Relaxed point defects in Co5Ir3 (C2/c)

Each is one defect in a periodic cell, named by the atoms that it adds and removes. Nearby atoms may have rearranged, and its site needn't be the most stable one. Unless it was free, the lattice is the bulk crystal's, which may come from another functional.

Cu in place of one Co atom (Co39CuIr24, net moment 84.9 μB), relaxed in r2SCAN:
64
Lattice="4.3025 0 -8.8222 9.819 0 -0.0123 -2.1513 -9.0594 4.4111" pbc="T T T"
Co 6.23 -0.399 -7.796
Co 11.146 -0.379 -7.684
Ir 6.923 -2.688 -6.646
Co 11.797 -2.625 -6.618
Co 9.39 -1.897 -6.63
Ir 4.451 -1.846 -6.593
Co 10.055 -4.143 -5.573
Ir 2.694 -4.896 -5.512
Co 7.603 -4.911 -5.517
Co 5.154 -4.144 -5.464
Ir 7.622 -0.366 -5.527
Co 12.5 -0.385 -5.522
Ir 3.374 -7.21 -4.385
Co 8.321 -7.153 -4.429
Ir 5.846 -6.37 -4.441
Co 10.725 -6.428 -4.412
Ir 8.283 -2.687 -4.393
Co 3.397 -2.631 -4.417
Co 5.819 -1.899 -4.4
Ir 10.753 -1.841 -4.449
Co 8.978 -4.914 -3.368
Ir 6.537 -8.682 -3.317
Co 11.429 -8.686 -3.334
Co 4.077 -4.909 -3.263
Ir 1.614 -4.157 -3.306
Co 6.529 -4.153 -3.309
Co 4.046 -0.383 -3.34
Co 8.982 -0.383 -3.264
Ir 9.682 -7.211 -2.239
Co 4.763 -7.138 -2.209
Co 2.336 -6.41 -2.212
Ir 7.213 -6.368 -2.186
Ir 4.77 -2.688 -2.235
Co 9.642 -2.628 -2.203
Co 7.24 -1.906 -2.22
Ir 2.298 -1.843 -2.179
Co 7.902 -4.142 -1.159
Cu 2.995 -8.664 -1.15
Co 7.914 -8.68 -1.058
Ir 0.542 -4.898 -1.099
Co 5.454 -4.906 -1.107
Co 2.997 -4.135 -1.052
Co 0.536 -0.377 -1.099
Ir 5.452 -0.371 -1.109
Ir 1.206 -7.221 0.044
Co 6.162 -7.154 -0.013
Ir 3.691 -6.365 -0.031
Co 8.577 -6.436 0
Ir 6.133 -2.686 0.02
Co 1.253 -2.627 -0.009
Co 3.66 -1.897 0.004
Ir 8.6 -1.842 -0.037
Co 6.831 -4.914 1.045
Ir 4.38 -8.689 1.099
Co 9.264 -8.678 1.102
Ir -0.534 -4.151 1.105
Co 4.375 -4.15 1.092
Co 1.925 -4.912 1.153
Co 2.595 -7.152 2.213
Ir 7.522 -7.213 2.175
Co 0.18 -6.425 2.195
Ir 5.058 -6.369 2.225
Co 0.838 -8.678 3.261
Co 5.753 -8.674 3.335

Cu in place of one Ir atom (Co40CuIr23, net moment 87.3 μB), relaxed in r2SCAN:
64
Lattice="4.3025 0 -8.8222 9.819 0 -0.0123 -2.1513 -9.0594 4.4111" pbc="T T T"
Co 6.211 -0.387 -7.773
Co 11.138 -0.387 -7.678
Ir 6.917 -2.686 -6.652
Co 11.797 -2.623 -6.614
Co 9.384 -1.906 -6.632
Ir 4.444 -1.845 -6.589
Ir 2.699 -4.876 -5.475
Co 7.602 -4.91 -5.525
Co 10.063 -4.157 -5.547
Co 5.162 -4.144 -5.476
Co 2.69 -0.383 -5.512
Ir 7.593 -0.372 -5.521
Ir 3.372 -7.214 -4.39
Co 8.309 -7.159 -4.426
Ir 5.839 -6.372 -4.443
Co 10.72 -6.406 -4.406
Ir 8.282 -2.685 -4.397
Co 3.406 -2.634 -4.415
Co 5.805 -1.901 -4.406
Ir 10.758 -1.867 -4.437
Co 8.983 -4.919 -3.377
Co 4.06 -0.384 -3.363
Co 1.613 -8.675 -3.308
Ir 6.523 -8.69 -3.314
Co 4.063 -4.919 -3.252
Cu 1.613 -4.159 -3.308
Co 6.523 -4.154 -3.314
Co 8.986 -0.384 -3.266
Co 4.737 -7.159 -2.203
Ir 9.674 -7.214 -2.239
Co 2.325 -6.406 -2.223
Ir 7.207 -6.372 -2.186
Ir 4.764 -2.685 -2.232
Co 9.64 -2.634 -2.214
Ir 2.288 -1.867 -2.192
Co 7.241 -1.901 -2.222
Co 2.986 -8.668 -1.16
Ir 10.347 -4.876 -1.154
Co 7.884 -4.144 -1.153
Co 7.912 -8.691 -1.053
Co 5.444 -4.91 -1.104
Co 2.983 -4.157 -1.082
Ir 5.453 -0.372 -1.108
Co 10.356 -0.383 -1.117
Ir 1.217 -7.211 0.02
Co 6.158 -7.159 -0.015
Ir 3.687 -6.371 -0.031
Co 8.578 -6.427 -0.003
Ir 6.129 -2.686 0.024
Co 1.249 -2.623 -0.015
Co 3.662 -1.906 0.003
Ir 8.602 -1.845 -0.04
Co -0.538 -8.678 1.103
Ir 4.372 -8.686 1.097
Co 1.92 -4.915 1.143
Co 6.823 -4.915 1.05
Ir -0.538 -4.169 1.103
Co 4.372 -4.147 1.097
Co 2.585 -7.159 2.208
Ir 7.527 -7.211 2.173
Co 0.166 -6.427 2.196
Ir 5.056 -6.371 2.225
Co 0.832 -8.691 3.247
Co 5.758 -8.668 3.353

One Ir vacancy (Co40Ir23, net moment 87.8 μB), relaxed in r2SCAN:
63
Lattice="4.3025 0 -8.8222 9.819 0 -0.0123 -2.1513 -9.0594 4.4111" pbc="T T T"
Co 6.204 -0.384 -7.77
Co 11.145 -0.384 -7.681
Ir 6.916 -2.682 -6.651
Co 11.8 -2.622 -6.613
Co 9.386 -1.901 -6.635
Ir 4.439 -1.849 -6.581
Co 7.599 -4.908 -5.521
Co 10.069 -4.156 -5.544
Co 5.18 -4.145 -5.489
Co 2.689 -0.38 -5.508
Ir 7.591 -0.371 -5.521
Ir 2.675 -4.841 -5.423
Ir 3.363 -7.2 -4.387
Co 8.304 -7.153 -4.427
Ir 5.83 -6.365 -4.438
Co 10.724 -6.394 -4.406
Co 3.386 -2.657 -4.401
Ir 8.293 -2.684 -4.396
Co 5.806 -1.899 -4.405
Ir 10.769 -1.897 -4.426
Co 9.033 -4.905 -3.388
Co 4.053 -0.382 -3.362
Co 1.613 -8.681 -3.308
Ir 6.523 -8.686 -3.314
Co 6.523 -4.148 -3.314
Co 8.993 -0.382 -3.267
Co 4.012 -4.905 -3.241
Co 4.742 -7.153 -2.202
Ir 9.682 -7.2 -2.242
Co 2.322 -6.394 -2.223
Ir 7.216 -6.365 -2.191
Ir 4.753 -2.684 -2.233
Co 9.66 -2.657 -2.228
Ir 2.277 -1.897 -2.203
Co 7.24 -1.899 -2.224
Co 2.982 -8.663 -1.16
Ir 10.371 -4.841 -1.206
Co 5.447 -4.908 -1.108
Co 2.977 -4.156 -1.085
Co 7.866 -4.145 -1.14
Ir 5.454 -0.371 -1.108
Co 10.357 -0.38 -1.121
Co 7.922 -8.707 -1.049
Ir 1.216 -7.201 0.025
Co 6.162 -7.16 -0.02
Ir 3.686 -6.366 -0.029
Co 8.587 -6.423 -0.011
Ir 6.13 -2.682 0.022
Co 1.246 -2.622 -0.016
Co 3.66 -1.901 0.006
Ir 8.607 -1.849 -0.048
Co 6.828 -4.915 1.042
Co -0.538 -8.676 1.103
Ir 4.372 -8.68 1.097
Ir -0.538 -4.186 1.103
Co 4.372 -4.14 1.097
Co 1.916 -4.915 1.151
Co 2.581 -7.16 2.213
Ir 7.527 -7.201 2.168
Co 0.156 -6.423 2.205
Ir 5.057 -6.366 2.222
Co 0.821 -8.707 3.242
Co 5.761 -8.663 3.353
